Relaxed surfaces of HfTa3C4 (Cmmm)

Miller indices refer to the conventional cell with roughly a = 6.4 Å, b = 9.0 Å, c = 3.2 Å. A slab's termination, or an adsorbate's site, needn't be the most stable one. Unless it was free, the lattice is the bulk crystal's, which may come from another functional.

A (010) slab (12 C, 3 Hf and 9 Ta atoms), relaxed in r2SCAN with the first 8 atoms held:
24
Lattice="3.1837 0 0 0 6.3718 0 0 0 26.2622" pbc="T T F"
Ta 0 0 11.994
C 1.592 1.556 11.994
Hf 0 3.186 11.994
C 1.592 4.815 11.994
C 0 0 14.216
Ta 1.592 1.593 14.242
Ta 1.592 4.779 14.242
C 0 3.186 14.268
Hf 0 0 7.537
C 1.592 1.65 7.467
C 1.592 4.722 7.467
Ta 0 3.186 7.652
C 0 0 9.738
C 0 3.186 9.706
Ta 1.592 1.529 9.777
Ta 1.592 4.843 9.777
Hf 0 0 16.454
C 1.592 1.62 16.503
Ta 0 3.186 16.471
C 1.592 4.752 16.503
Ta 1.592 1.602 18.594
Ta 1.592 4.77 18.594
C 0 0 18.791
C 0 3.186 18.78

A (201) slab (20 C, 5 Hf and 15 Ta atoms), relaxed in r2SCAN:
40
Lattice="6.3629 0 0 0.0134 6.3628 0 0 0 24.0597" pbc="T T F"
C 3.212 3.205 7.493
C 6.341 3.205 7.499
C 3.218 6.334 7.499
C 6.345 6.331 7.475
Hf 1.59 1.586 7.554
Ta 4.767 1.598 7.679
Ta 1.608 4.763 7.679
Ta 4.783 4.773 7.664
C 4.766 4.756 9.734
Hf 0.012 0.012 9.818
Ta 3.159 0.027 9.795
C 1.608 1.604 9.767
C 4.763 1.607 9.781
Ta 0.034 3.159 9.795
Ta 3.171 3.165 9.799
C 1.617 4.76 9.781
C 3.166 0.018 12.03
Ta 1.595 1.592 12.03
Ta 4.777 1.592 12.03
C 0.025 3.166 12.03
C 3.175 3.168 11.999
Ta 1.602 4.773 12.03
Hf 4.783 4.773 12.03
C 0.016 0.016 12.061
Hf 3.179 3.172 14.241
Ta 0.019 0.019 14.261
Ta 3.157 0.025 14.265
C 1.583 1.579 14.293
C 4.79 1.577 14.279
Ta 0.032 3.157 14.265
C 1.587 4.787 14.279
C 4.801 4.791 14.326
Ta 4.787 1.586 16.381
Ta 1.596 4.783 16.381
Ta 4.784 4.774 16.396
Hf 1.601 1.597 16.506
C 3.222 3.215 16.584
C 6.348 3.213 16.561
C 3.226 6.342 16.561
C 6.355 6.342 16.567
